Relaxed structures from a DFT study of one Ni atom on free-standing monolayer 1H-MoTe2 with O in place of one Te of the upper face

They can include metastable forms and reference structures, such as a clean host or a free molecule. Learned potentials proposed many of the starting structures, and made any amorphous part.

A slab (Mo21NiOTe41, net moment 2 μB), relaxed in r2SCAN+rVV10:
64
Lattice="15.928 3.0653 0 -10.6187 12.2614 0 0 0 18" pbc="T T F"
Te 15.919 3.062 6.826
Te 12.394 3.085 7.137
Te 3.553 12.261 7.135
Te -1.775 3.042 7.151
Te 1.783 3.04 7.163
Te 5.316 3.069 7.194
Te 8.85 3.072 7.193
Te -3.542 6.121 7.179
Te 0.002 6.129 7.163
Te 3.537 6.108 7.203
Te 7.074 6.127 7.205
Te 10.608 6.139 7.175
Te -5.314 9.193 7.163
Te -1.777 9.199 7.182
Te 1.774 9.192 7.185
Te 5.307 9.186 7.175
Te 8.834 9.2 7.188
Te -7.093 12.281 7.161
Te -3.559 12.273 7.195
Te -0.01 12.261 7.153
Te 7.049 12.27 7.155
Mo 1.576 0.906 8.83
Mo 14.307 3.983 8.848
Mo 5.284 13.468 8.849
Mo -0.004 4.069 8.941
Mo -7.099 10.221 8.941
Mo 1.782 13.293 8.921
Mo 5.288 1.049 8.992
Mo 3.552 4.051 8.996
Mo 7.08 4.081 9.001
Mo 10.646 4.1 8.966
Mo -1.767 7.143 8.968
Mo 1.759 7.142 8.981
Mo 12.388 7.127 8.966
Mo -5.314 7.154 8.972
Mo 5.301 7.159 8.992
Mo 8.849 7.157 8.989
Mo -3.559 10.216 8.974
Mo 0.003 10.232 8.968
Mo 3.558 10.237 8.962
Mo 7.05 10.235 8.971
Mo -1.756 13.282 8.975
O 5.274 15.309 9.861
Te -1.725 2.945 10.704
Te 12.505 3.072 10.705
Te 3.596 12.359 10.705
Te 6.99 12.368 10.704
Te 1.716 3.052 10.807
Te 5.31 3.06 10.809
Te 8.887 3.064 10.772
Te -3.535 6.11 10.76
Te -0.012 6.104 10.762
Te 3.528 6.117 10.779
Te 7.078 6.137 10.787
Te 10.632 6.128 10.776
Te -5.338 9.197 10.76
Te -1.771 9.197 10.758
Te 1.779 9.213 10.759
Te 5.3 9.217 10.779
Te 8.831 9.224 10.769
Te -7.105 12.216 10.812
Te -3.541 12.265 10.767
Te 0.036 12.28 10.755
Ni 1.244 0.706 11.174

A slab (Mo21NiOTe41, net moment 2 μB), relaxed in r2SCAN+rVV10:
64
Lattice="15.928 3.0653 0 -10.6187 12.2614 0 0 0 18" pbc="T T F"
Te 5.292 15.322 7.012
Te -1.776 3.142 7.17
Te 0.022 6.159 7.246
Te -5.281 9.203 7.248
Te 7.139 12.22 7.169
Te 1.773 3.028 7.262
Te 5.311 3.065 7.271
Te 8.867 3.057 7.314
Te -3.532 6.135 7.276
Te 3.545 6.13 7.287
Te 7.091 6.116 7.292
Te 10.622 6.125 7.276
Te -1.751 9.212 7.293
Te 1.779 9.227 7.301
Te 5.308 9.194 7.279
Te 8.851 9.197 7.279
Te -7.112 12.281 7.261
Te -3.542 12.276 7.297
Te -0.012 12.263 7.28
Te 12.434 3.075 7.419
Te 3.57 12.302 7.418
Mo 1.603 0.925 8.994
Mo -0.015 4.103 9.023
Mo 14.352 4.259 9.005
Mo -7.079 10.198 9.026
Mo 5.553 13.371 9.003
Mo 5.278 1.035 9.069
Mo -3.515 4.07 9.06
Mo 3.537 4.065 9.064
Mo 7.07 4.067 9.089
Mo 10.595 4.137 9.11
Mo -1.748 7.146 9.064
Mo 5.327 7.15 9.079
Mo -5.304 7.171 9.061
Mo 1.768 7.16 9.073
Mo 8.864 7.16 9.078
Mo -3.545 10.221 9.075
Mo 0 10.245 9.107
Mo 3.569 10.174 9.104
Mo 7.073 10.253 9.06
Mo -1.764 13.265 9.112
Mo 1.634 13.21 9.195
Ni 3.641 14.364 9.833
O 0.054 0.036 9.986
Te 1.716 2.973 10.809
Te -3.531 6.13 10.847
Te -7.195 12.26 10.814
Te -1.713 3.101 10.884
Te 5.283 3.055 10.88
Te 8.839 3.064 10.896
Te 0.014 6.117 10.857
Te 3.535 6.111 10.86
Te 7.091 6.124 10.873
Te 10.631 6.175 10.888
Te -5.32 9.21 10.858
Te -1.78 9.181 10.869
Te 1.772 9.187 10.89
Te 5.347 9.18 10.883
Te 8.85 9.221 10.854
Te -3.588 12.26 10.876
Te 7.129 12.297 10.886
Te 12.369 3.179 10.966
Te -0.08 12.22 10.988
Te 3.623 12.187 10.963

A slab (Mo21NiOTe41, net moment 2 μB), relaxed in r2SCAN+rVV10:
64
Lattice="15.928 3.0653 0 -10.6187 12.2614 0 0 0 18" pbc="T T F"
Te 5.309 15.323 6.563
Te -1.778 3.041 6.868
Te 1.774 3.024 6.891
Te 5.319 3.063 6.913
Te 8.855 3.066 6.921
Te 12.404 3.091 6.873
Te -3.545 6.126 6.923
Te -0.002 6.139 6.888
Te 3.534 6.108 6.921
Te 7.081 6.136 6.93
Te 10.602 6.142 6.905
Te -1.774 9.203 6.924
Te 1.788 9.203 6.916
Te 5.314 9.185 6.915
Te 8.841 9.208 6.936
Te -3.552 12.263 6.929
Te -0.01 12.267 6.888
Te 3.571 12.276 6.891
Te -5.334 9.206 6.974
Te -7.103 12.249 6.968
Te 7.07 12.285 6.971
Mo 1.544 0.926 8.618
Mo 14.332 3.991 8.584
Mo 5.271 13.524 8.62
Mo 5.317 1.05 8.724
Mo 3.534 4.046 8.706
Mo -0.009 4.074 8.656
Mo 7.085 4.091 8.718
Mo 10.646 4.105 8.694
Mo -5.314 7.127 8.737
Mo -1.761 7.142 8.708
Mo 1.763 7.144 8.703
Mo 5.294 7.141 8.719
Mo 12.393 7.115 8.691
Mo 8.85 7.164 8.728
Mo -3.528 10.236 8.733
Mo 0.019 10.236 8.7
Mo 3.569 10.235 8.704
Mo 7.055 10.196 8.73
Mo -1.765 13.28 8.714
Mo 1.775 13.301 8.658
Mo -7.093 10.222 8.775
O 15.894 3.085 9.564
Te -1.722 2.952 10.438
Te 12.509 3.087 10.436
Te 1.692 2.98 10.453
Te 5.314 3.082 10.521
Te 8.885 3.072 10.499
Te -3.512 6.079 10.5
Te 0.001 6.095 10.49
Te 3.514 6.095 10.502
Te 7.077 6.132 10.516
Te 10.635 6.124 10.507
Te -1.731 9.197 10.5
Te 1.789 9.209 10.492
Te 5.286 9.179 10.522
Te 8.833 9.208 10.535
Te -3.546 12.276 10.525
Te 0.033 12.285 10.491
Te 6.884 12.294 10.515
Te -7.201 12.407 10.513
Te 3.567 12.363 10.455
Te -5.208 9.135 10.583
Ni -7.115 10.234 11.437

A slab (Mo21NiOTe41, net moment 2 μB), relaxed in r2SCAN+rVV10:
64
Lattice="15.928 3.0653 0 -10.6187 12.2614 0 0 0 18" pbc="T T F"
Te 0.022 0.016 6.563
Te -1.749 3.046 6.889
Te 1.809 3.055 6.872
Te 5.352 3.089 6.903
Te 8.888 3.081 6.934
Te -3.518 6.127 6.915
Te 3.562 6.14 6.921
Te 7.107 6.142 6.929
Te 10.631 6.147 6.913
Te 0.034 6.151 6.887
Te -5.277 9.209 6.886
Te -1.737 9.211 6.924
Te 1.801 9.221 6.93
Te 5.326 9.204 6.913
Te 8.856 9.227 6.92
Te -7.071 12.296 6.866
Te -3.516 12.284 6.922
Te 7.065 12.294 6.891
Te 12.438 3.076 6.971
Te 0.046 12.293 6.973
Te 3.566 12.303 6.968
Mo 1.625 0.935 8.583
Mo 14.411 4.016 8.619
Mo 5.363 13.543 8.619
Mo 5.298 1.052 8.69
Mo -3.515 4.067 8.703
Mo 0.036 4.089 8.657
Mo 3.567 4.07 8.693
Mo 7.112 4.095 8.727
Mo 10.636 4.135 8.728
Mo -1.739 7.142 8.699
Mo -5.29 7.178 8.702
Mo 1.789 7.163 8.714
Mo 5.334 7.161 8.718
Mo 8.872 7.186 8.717
Mo -7.062 10.247 8.656
Mo -3.529 10.23 8.706
Mo 0.034 10.215 8.733
Mo 3.585 10.212 8.724
Mo 7.07 10.258 8.706
Mo -1.764 13.315 8.736
Mo 1.804 13.307 8.775
O 0.059 0.037 9.564
Te 1.752 2.965 10.435
Te -7.177 12.293 10.438
Te -1.671 3.006 10.454
Te 5.32 3.069 10.507
Te 8.892 3.088 10.534
Te 12.539 3.232 10.513
Te -3.514 6.123 10.49
Te 0.028 6.105 10.49
Te 3.551 6.11 10.498
Te 7.106 6.147 10.515
Te 10.64 6.174 10.521
Te -5.317 9.228 10.489
Te -1.765 9.177 10.499
Te 1.809 9.208 10.524
Te 5.346 9.198 10.522
Te 8.855 9.25 10.501
Te -3.574 12.278 10.499
Te 3.751 12.309 10.513
Te 7.068 12.386 10.452
Te -0.079 12.219 10.583
Ni 1.826 13.321 11.437

A slab (Mo21NiOTe41, net moment 2 μB), relaxed in r2SCAN+rVV10:
64
Lattice="15.928 3.0653 0 -10.6187 12.2614 0 0 0 18" pbc="T T F"
Ni 5.304 13.225 6.642
Te -0.001 0.177 7.247
Te 3.431 12.19 7.634
Te 7.177 12.191 7.636
Te -1.794 3.069 7.718
Te 1.794 3.066 7.721
Te 5.324 3.079 7.745
Te 12.398 3.101 7.683
Te -0.003 6.13 7.73
Te 10.608 6.142 7.743
Te -5.276 9.192 7.716
Te 1.759 9.168 7.749
Te 5.307 9.166 7.717
Te -7.091 12.295 7.681
Te -0.043 12.261 7.717
Te 8.855 3.072 7.764
Te -3.54 6.127 7.76
Te 3.537 6.12 7.766
Te 7.081 6.127 7.777
Te -1.766 9.192 7.758
Te 8.856 9.175 7.755
Te -3.553 12.266 7.755
Mo 5.303 13.512 9.295
Mo 1.592 0.907 9.387
Mo 14.336 3.978 9.386
Mo 5.273 1.041 9.525
Mo -0.001 4.069 9.499
Mo 3.55 4.059 9.545
Mo 10.657 4.109 9.528
Mo -1.758 7.137 9.549
Mo 12.376 7.13 9.542
Mo -5.317 7.169 9.541
Mo -3.551 10.216 9.544
Mo 0.01 10.235 9.537
Mo 3.569 10.2 9.51
Mo 7.042 10.204 9.514
Mo -7.073 10.252 9.465
Mo -1.77 13.281 9.547
Mo 1.756 13.319 9.465
Mo 7.083 4.08 9.565
Mo 1.753 7.134 9.553
Mo 5.301 7.159 9.556
Mo 8.857 7.151 9.565
O 5.307 15.297 10.292
Te 3.637 12.389 11.182
Te 6.97 12.395 11.182
Te -1.72 2.937 11.264
Te 1.715 2.931 11.265
Te 8.893 3.067 11.338
Te 12.532 3.079 11.253
Te -3.541 6.118 11.335
Te -0.003 6.082 11.34
Te 3.524 6.104 11.345
Te -5.357 9.225 11.321
Te -1.764 9.2 11.331
Te 1.789 9.215 11.325
Te 5.303 9.218 11.342
Te 8.824 9.232 11.334
Te -7.22 12.273 11.254
Te -3.571 12.269 11.33
Te 0.041 12.29 11.319
Te 5.301 3.048 11.355
Te 7.075 6.133 11.356
Te 10.634 6.122 11.358

A slab (Mo21NiOTe41, net moment 2 μB), relaxed in r2SCAN+rVV10:
64
Lattice="15.928 3.0653 0 -10.6187 12.2614 0 0 0 18" pbc="T T F"
Te 15.837 3.114 6.933
Te 1.767 3.166 7.331
Te -5.194 9.126 7.304
Te 7.014 12.057 7.25
Te 3.445 12.211 7.33
Te -6.937 12.416 7.25
Te -1.782 3.063 7.405
Te 5.338 3.123 7.441
Te 12.377 3.079 7.413
Te -3.518 6.102 7.445
Te 10.613 6.123 7.445
Te 0.001 6.155 7.425
Te 5.276 9.143 7.437
Te -1.741 9.192 7.449
Te 8.875 9.158 7.435
Te -3.502 12.261 7.426
Te -0.021 12.26 7.425
Te 8.848 3.074 7.474
Te 3.536 6.129 7.472
Te 7.084 6.14 7.485
Te 1.769 9.19 7.464
Ni -8.826 11.223 8.187
Mo 1.555 1.124 9.033
Mo 5.111 13.412 9.033
Mo 14.334 3.987 9.08
Mo -6.926 10.127 9.054
Mo 5.353 1.066 9.195
Mo 3.51 4.049 9.232
Mo 0.015 4.09 9.192
Mo 10.638 4.099 9.244
Mo -1.758 7.14 9.239
Mo 12.386 7.119 9.232
Mo -5.293 7.17 9.213
Mo -3.555 10.201 9.209
Mo 0.008 10.242 9.247
Mo 7.062 10.157 9.197
Mo 3.557 10.254 9.226
Mo -1.76 13.273 9.248
Mo 1.773 13.269 9.195
Mo 7.079 4.1 9.273
Mo 1.758 7.143 9.256
Mo 5.296 7.15 9.273
Mo 8.874 7.153 9.264
O 15.885 3.085 9.959
Te -7.216 12.26 10.785
Te 7.01 12.381 10.786
Te -1.711 2.936 10.954
Te 1.705 2.984 11.017
Te 5.29 3.042 11.043
Te 8.879 3.061 11.048
Te 12.535 3.079 10.956
Te -3.538 6.111 11.02
Te -0.01 6.097 11.037
Te 3.518 6.092 11.046
Te -5.322 9.203 11.026
Te -1.777 9.201 11.02
Te 1.789 9.216 11.031
Te 5.312 9.225 11.044
Te 8.848 9.236 11.023
Te -3.568 12.251 11.016
Te 0.026 12.285 11.041
Te 3.575 12.347 11.015
Te 7.087 6.143 11.067
Te 10.643 6.121 11.06

A slab (Mo21NiOTe41, net moment 2 μB), relaxed in r2SCAN+rVV10:
64
Lattice="15.928 3.0653 0 -10.6187 12.2614 0 0 0 18" pbc="T T F"
Te 0.086 0.056 6.934
Te 12.241 3.222 7.247
Te 3.599 12.061 7.247
Te -1.766 3.172 7.33
Te -0.121 12.196 7.302
Te 7.167 12.215 7.331
Te 1.788 3.07 7.412
Te 5.305 3.075 7.444
Te 8.801 3.062 7.434
Te 0.009 6.15 7.424
Te 10.589 6.187 7.435
Te 5.345 9.143 7.439
Te -5.29 9.184 7.424
Te -1.789 9.173 7.448
Te 1.749 9.163 7.425
Te -7.076 12.274 7.404
Te -3.577 12.257 7.444
Te -3.545 6.135 7.462
Te 3.547 6.129 7.473
Te 7.085 6.122 7.484
Te 8.849 9.201 7.47
Ni 3.51 14.292 8.186
Mo 14.37 4.194 9.032
Mo 5.505 13.422 9.032
Mo 1.597 0.923 9.081
Mo 1.611 13.194 9.053
Mo 5.28 1.042 9.232
Mo -0.014 4.092 9.195
Mo 3.54 4.066 9.243
Mo 10.575 4.133 9.195
Mo -1.754 7.133 9.246
Mo 1.755 7.149 9.247
Mo 12.41 7.12 9.224
Mo -7.084 10.204 9.192
Mo -3.558 10.214 9.239
Mo -0.009 10.24 9.208
Mo 3.556 10.159 9.193
Mo 7.06 10.263 9.231
Mo -1.764 13.26 9.212
Mo 7.067 4.066 9.263
Mo 5.32 7.147 9.272
Mo -5.312 7.168 9.255
Mo 8.854 7.166 9.271
O 0.04 0.03 9.959
Te 12.526 3.066 10.784
Te 3.606 12.382 10.783
Te 1.709 2.933 10.957
Te -1.713 2.991 11.013
Te 8.883 3.046 11.021
Te -3.532 6.103 11.03
Te 0.007 6.097 11.04
Te 3.521 6.109 11.047
Te 10.643 6.114 11.042
Te -5.335 9.222 11.037
Te -1.763 9.2 11.019
Te 1.774 9.227 11.014
Te 5.299 9.226 11.042
Te 8.826 9.235 11.045
Te -7.221 12.277 10.955
Te -3.559 12.27 11.02
Te 0.01 12.268 11.026
Te 7.039 12.36 11.014
Te 5.289 3.05 11.059
Te 7.087 6.119 11.066

A slab (Mo21NiOTe41, net moment 2 μB), relaxed in r2SCAN+rVV10:
64
Lattice="15.928 3.0653 0 -10.6187 12.2614 0 0 0 18" pbc="T T F"
Te 5.31 15.224 6.934
Te -1.976 3.112 7.248
Te 1.976 3.114 7.248
Te 12.301 3.012 7.329
Te 0.001 6.266 7.302
Te -6.992 12.206 7.33
Te 5.37 3.062 7.435
Te 10.551 6.126 7.438
Te -3.561 6.164 7.425
Te 3.558 6.173 7.434
Te -5.301 9.178 7.424
Te -1.783 9.223 7.448
Te 1.781 9.229 7.443
Te 5.317 9.195 7.444
Te -0.023 12.25 7.423
Te 7.071 12.244 7.411
Te 3.545 12.251 7.404
Te 8.85 3.063 7.471
Te 7.066 6.13 7.484
Te 8.84 9.19 7.473
Te -3.536 12.263 7.462
Ni 0.001 2.073 8.185
Mo 1.752 0.784 9.033
Mo 14.177 3.849 9.031
Mo -0.001 4.267 9.053
Mo 5.306 13.482 9.079
Mo 5.267 1.019 9.225
Mo 3.599 4.102 9.196
Mo 10.666 4.081 9.23
Mo -1.749 7.147 9.207
Mo -5.308 7.166 9.247
Mo 1.744 7.158 9.212
Mo 12.325 7.167 9.193
Mo -7.071 10.228 9.194
Mo -3.567 10.213 9.246
Mo 0.003 10.234 9.238
Mo 3.568 10.232 9.231
Mo 7.057 10.228 9.242
Mo 1.757 13.294 9.191
Mo 7.086 4.076 9.271
Mo 8.836 7.145 9.272
Mo 5.294 7.174 9.262
Mo -1.758 13.277 9.255
O 5.311 15.276 9.959
Te -1.703 2.946 10.783
Te 1.698 2.946 10.785
Te 12.491 3.05 11.015
Te 5.281 3.053 11.042
Te 8.892 3.066 11.045
Te -3.518 6.111 11.014
Te -0.002 6.117 11.025
Te 3.503 6.11 11.021
Te 10.646 6.125 11.041
Te -5.346 9.207 11.04
Te -1.773 9.187 11.019
Te 1.784 9.207 11.019
Te 8.836 9.223 11.046
Te -7.174 12.249 11.013
Te -3.57 12.268 11.03
Te 0.032 12.27 11.036
Te 3.62 12.376 10.954
Te 6.991 12.38 10.956
Te 7.062 6.13 11.066
Te 5.303 9.222 11.059

A slab (Mo21NiOTe41, net moment 2 μB), relaxed in r2SCAN+rVV10:
64
Lattice="15.928 3.0653 0 -10.6187 12.2614 0 0 0 18" pbc="T T F"
Te 0.004 0.018 7.012
Te 12.322 3.035 7.169
Te -5.295 9.164 7.246
Te -7.009 12.229 7.169
Te -0.009 12.234 7.248
Te 5.303 3.067 7.276
Te 8.848 3.064 7.279
Te -3.517 6.108 7.301
Te 0.008 6.141 7.28
Te 3.523 6.121 7.314
Te 7.061 6.129 7.292
Te 10.617 6.134 7.279
Te -1.765 9.173 7.293
Te 1.784 9.191 7.298
Te 5.308 9.196 7.271
Te 8.845 9.193 7.287
Te -3.54 12.254 7.276
Te 3.573 12.281 7.261
Te 7.045 12.279 7.262
Te -1.75 3.02 7.417
Te 1.756 3.021 7.419
Mo 1.821 0.769 9.005
Mo 14.112 3.833 9.003
Mo -7.058 10.223 9.023
Mo 1.752 13.294 9.026
Mo 5.309 13.477 8.994
Mo 3.594 4.084 9.11
Mo 7.078 4.072 9.078
Mo 10.652 4.076 9.06
Mo -1.746 7.14 9.107
Mo 8.838 7.14 9.079
Mo 12.336 7.149 9.104
Mo -5.301 7.151 9.073
Mo 1.752 7.157 9.112
Mo 5.297 7.171 9.089
Mo -3.556 10.203 9.063
Mo 0.005 10.222 9.075
Mo 3.567 10.24 9.069
Mo 7.061 10.232 9.064
Mo -5.337 13.271 9.06
Mo -1.757 13.27 9.061
Mo 0.004 4.242 9.195
Ni 0 1.926 9.832
O 5.314 15.263 9.985
Te -3.544 12.256 10.847
Te 3.596 12.363 10.815
Te 7.026 12.355 10.808
Te 5.341 3.034 10.888
Te 12.393 3.005 10.886
Te 8.87 3.053 10.854
Te -3.548 6.134 10.89
Te 3.543 6.141 10.897
Te 7.067 6.125 10.873
Te 10.586 6.108 10.883
Te -5.328 9.192 10.857
Te -1.777 9.213 10.869
Te 1.793 9.24 10.876
Te 5.314 9.226 10.88
Te 8.834 9.211 10.86
Te -7.077 12.196 10.883
Te 0.016 12.264 10.858
Te -1.876 3.03 10.963
Te 1.878 3.026 10.966
Te 0.004 6.221 10.988

A slab (Mo21NiOTe41), relaxed in r2SCAN+rVV10:
64
Lattice="15.928 3.0653 0 -10.6187 12.2614 0 0 0 18" pbc="T T F"
Te 1.686 3.321 7.069
Te 3.532 6.319 7.125
Te -6.9 12.058 7.08
Te -3.396 12.167 7.133
Te -0.032 6.216 7.215
Te -5.251 9.086 7.232
Te 0.193 0.11 7.323
Te -1.792 2.947 7.332
Te 5.214 3.018 7.25
Te 8.825 3.05 7.263
Te 12.391 3.056 7.29
Te -3.541 6.054 7.291
Te 7.042 6.132 7.266
Te 10.585 6.101 7.296
Te -1.759 9.165 7.265
Te 5.302 9.239 7.285
Te 8.824 9.188 7.302
Te 1.759 9.263 7.269
Te 0.016 12.273 7.278
Te 3.54 12.304 7.285
Te 6.983 12.301 7.327
Mo 3.115 1.806 8.804
Mo 7.031 4.066 9.022
Mo -0.079 4.218 9.019
Mo 3.386 4.41 8.952
Mo 1.766 7.197 9.038
Mo -7.004 10.071 9.024
Mo -3.523 10.195 9.043
Mo -5.115 13.007 8.954
Mo 14.19 3.882 9.124
Mo 10.587 4.049 9.083
Mo -5.293 7.104 9.085
Mo -1.774 7.138 9.07
Mo 8.803 7.131 9.083
Mo 12.357 7.088 9.093
Mo 5.258 7.165 9.057
Mo -0.022 10.228 9.07
Mo 7.049 10.226 9.092
Mo 3.525 10.254 9.084
Mo -1.797 13.258 9.056
Mo 1.762 13.286 9.092
Mo 5.164 13.414 9.123
Ni 1.121 0.653 9.596
O 4.889 15.087 10.255
Te 5.112 2.962 10.627
Te -7.17 12.161 10.75
Te -1.75 2.959 10.839
Te 1.642 3.043 10.756
Te 7.01 6.084 10.846
Te 7.01 12.326 10.845
Te 8.768 3.044 10.85
Te 12.349 3.034 10.927
Te -3.531 6.072 10.88
Te 10.576 6.095 10.882
Te 0 6.172 10.873
Te 3.491 6.217 10.909
Te -5.277 9.142 10.876
Te -1.78 9.175 10.862
Te 1.747 9.222 10.862
Te 5.29 9.206 10.874
Te 8.825 9.184 10.877
Te -3.503 12.188 10.907
Te -0.022 12.267 10.869
Te 3.498 12.275 10.931

A slab (Mo21NiOTe41), relaxed in r2SCAN+rVV10:
64
Lattice="15.928 3.0653 0 -10.6187 12.2614 0 0 0 18" pbc="T T F"
Te 15.765 3.076 6.961
Te 12.231 3.054 7.224
Te -3.367 12.146 7.229
Te -1.873 3.038 7.321
Te 8.766 3.042 7.333
Te 1.681 3.093 7.31
Te -3.561 6.1 7.342
Te 10.522 6.134 7.343
Te -0.022 6.154 7.3
Te 3.509 6.219 7.262
Te -5.239 9.141 7.345
Te -1.732 9.14 7.326
Te 1.774 9.2 7.345
Te -6.89 12.128 7.253
Te 0.009 12.231 7.311
Te 3.533 12.274 7.304
Te 5.204 2.964 7.449
Te 7.01 6.114 7.364
Te 5.311 9.219 7.365
Te 8.805 9.225 7.363
Te 7.02 12.375 7.372
Ni 0.664 1.389 8.98
Mo 14.049 3.92 8.984
Mo 5.173 13.54 9.049
Mo 3.219 1.736 9.107
Mo 10.54 4.061 9.114
Mo -0.091 4.161 9.099
Mo 3.396 4.34 9.143
Mo -1.763 7.122 9.136
Mo 1.755 7.142 9.141
Mo 12.311 7.122 9.122
Mo -6.993 10.171 9.131
Mo -3.443 10.186 9.139
Mo 0.003 10.201 9.131
Mo 3.535 10.243 9.133
Mo 7.049 10.288 9.148
Mo -5.006 12.961 9.136
Mo -1.755 13.247 9.127
Mo 1.747 13.31 9.075
Mo 7.034 4.062 9.151
Mo -5.306 7.124 9.15
Mo 5.242 7.146 9.156
Mo 8.767 7.168 9.151
O 15.614 3.052 9.941
Te -1.82 2.924 10.833
Te 5.193 2.95 10.832
Te 1.62 2.996 10.901
Te 8.805 3.037 10.933
Te 12.355 3.056 10.905
Te -3.544 6.074 10.936
Te 7.015 6.109 10.947
Te 10.55 6.111 10.92
Te -1.724 9.14 10.946
Te -5.244 9.152 10.939
Te 1.774 9.213 10.93
Te 5.298 9.239 10.933
Te 8.803 9.233 10.943
Te 0.049 12.264 10.909
Te 3.546 12.367 10.888
Te 6.967 12.456 10.865
Te -0.025 6.114 10.952
Te 3.491 6.209 11.038
Te -6.919 12.141 10.985
Te -3.355 12.152 11.039

A slab (Mo21NiOTe41, net moment 2 μB), relaxed in r2SCAN+rVV10:
64
Lattice="15.928 3.0653 0 -10.6187 12.2614 0 0 0 18" pbc="T T F"
Te 0.092 0.05 7.144
Te 1.798 3.246 7.06
Te 3.449 12.245 7.132
Te 5.335 3.12 7.211
Te 8.86 3.105 7.221
Te -0.037 6.149 7.239
Te 3.554 6.227 7.191
Te 7.102 6.204 7.241
Te -1.817 9.209 7.245
Te 1.73 9.226 7.23
Te 5.309 9.265 7.243
Te -7 12.287 7.178
Te -3.552 12.285 7.25
Te -0.049 12.278 7.215
Te -1.756 2.985 7.269
Te 12.407 3.088 7.253
Te -3.563 6.135 7.281
Te 10.635 6.168 7.259
Te -5.349 9.23 7.278
Te 8.83 9.266 7.271
Te 7 12.364 7.366
Mo 1.939 1.25 8.865
Mo 5.294 1.085 9.017
Mo 14.252 3.942 9.041
Mo 0.047 4.068 9.001
Mo 7.098 4.143 9.014
Mo 10.613 4.112 9.036
Mo 3.541 4.176 8.968
Mo 1.764 7.175 9.009
Mo 5.3 7.212 9.023
Mo -0.046 10.244 9.026
Mo 3.503 10.273 9.018
Mo -1.784 13.328 9.026
Mo 1.741 13.258 9.008
Mo 4.999 13.324 9.031
Mo -3.509 4.073 9.06
Mo -5.33 7.192 9.079
Mo -1.791 7.173 9.051
Mo 8.866 7.21 9.054
Mo -3.566 10.237 9.059
Mo -7.041 10.301 9.127
Mo 7.047 10.252 9.073
Ni -9.231 11.685 10.007
O 4.881 15.044 10.153
Te -1.691 2.952 10.808
Te 12.398 3.047 10.822
Te 1.82 3.127 10.787
Te 8.843 3.105 10.829
Te 5.305 3.151 10.783
Te 0.002 6.119 10.802
Te 10.634 6.146 10.844
Te 3.536 6.179 10.808
Te 7.076 6.183 10.819
Te -1.787 9.215 10.846
Te 1.736 9.212 10.804
Te 5.261 9.236 10.836
Te -3.555 12.315 10.82
Te -0.037 12.285 10.821
Te -3.535 6.125 10.853
Te -5.307 9.222 10.896
Te 8.827 9.239 10.871
Te 3.413 12.252 10.896
Te 6.954 12.328 10.863
Te -7.035 12.378 10.94

A slab (Mo21OTe41), relaxed in r2SCAN+rVV10:
63
Lattice="15.928 3.0653 0 -10.6187 12.2614 0 0 0 18" pbc="T T F"
Te -0.002 0 7.005
Te -7.097 12.279 7.35
Te -1.776 3.042 7.356
Te 1.779 3.037 7.355
Te 5.323 3.071 7.382
Te 8.861 3.071 7.404
Te 12.408 3.089 7.359
Te -3.539 6.121 7.397
Te 0.004 6.131 7.369
Te 3.537 6.117 7.404
Te 7.079 6.13 7.414
Te 10.609 6.139 7.385
Te -5.309 9.191 7.362
Te -1.768 9.195 7.397
Te 1.777 9.198 7.399
Te 5.305 9.181 7.382
Te 8.839 9.201 7.4
Te -3.544 12.266 7.394
Te -0.002 12.263 7.369
Te 3.561 12.267 7.353
Te 7.047 12.266 7.352
Mo 1.582 0.907 9.052
Mo 14.351 3.98 9.055
Mo 0.002 4.064 9.139
Mo -7.1 10.226 9.131
Mo 1.788 13.296 9.139
Mo 5.305 13.502 9.052
Mo 5.283 1.037 9.17
Mo 3.541 4.047 9.177
Mo 7.082 4.08 9.201
Mo 10.651 4.107 9.179
Mo -1.758 7.136 9.183
Mo 1.762 7.141 9.188
Mo 12.388 7.121 9.175
Mo -5.315 7.164 9.183
Mo 5.301 7.152 9.201
Mo 8.853 7.159 9.2
Mo -3.559 10.215 9.179
Mo 0.007 10.235 9.183
Mo 3.567 10.233 9.174
Mo 7.046 10.234 9.174
Mo -1.757 13.281 9.186
O -10.617 12.26 10.002
Te -1.716 2.946 10.913
Te 1.716 2.935 10.912
Te 12.526 3.082 10.914
Te -7.208 12.272 10.907
Te 3.617 12.368 10.912
Te 6.997 12.371 10.907
Te 5.299 3.049 10.99
Te 8.886 3.065 10.98
Te -3.535 6.111 10.969
Te 0.001 6.086 10.972
Te 3.521 6.095 10.98
Te 7.079 6.131 10.995
Te 10.635 6.129 10.993
Te -5.35 9.217 10.965
Te -1.772 9.196 10.968
Te 1.786 9.212 10.971
Te 5.303 9.212 10.99
Te 8.829 9.23 10.977
Te -3.562 12.265 10.967
Te 0.037 12.284 10.971
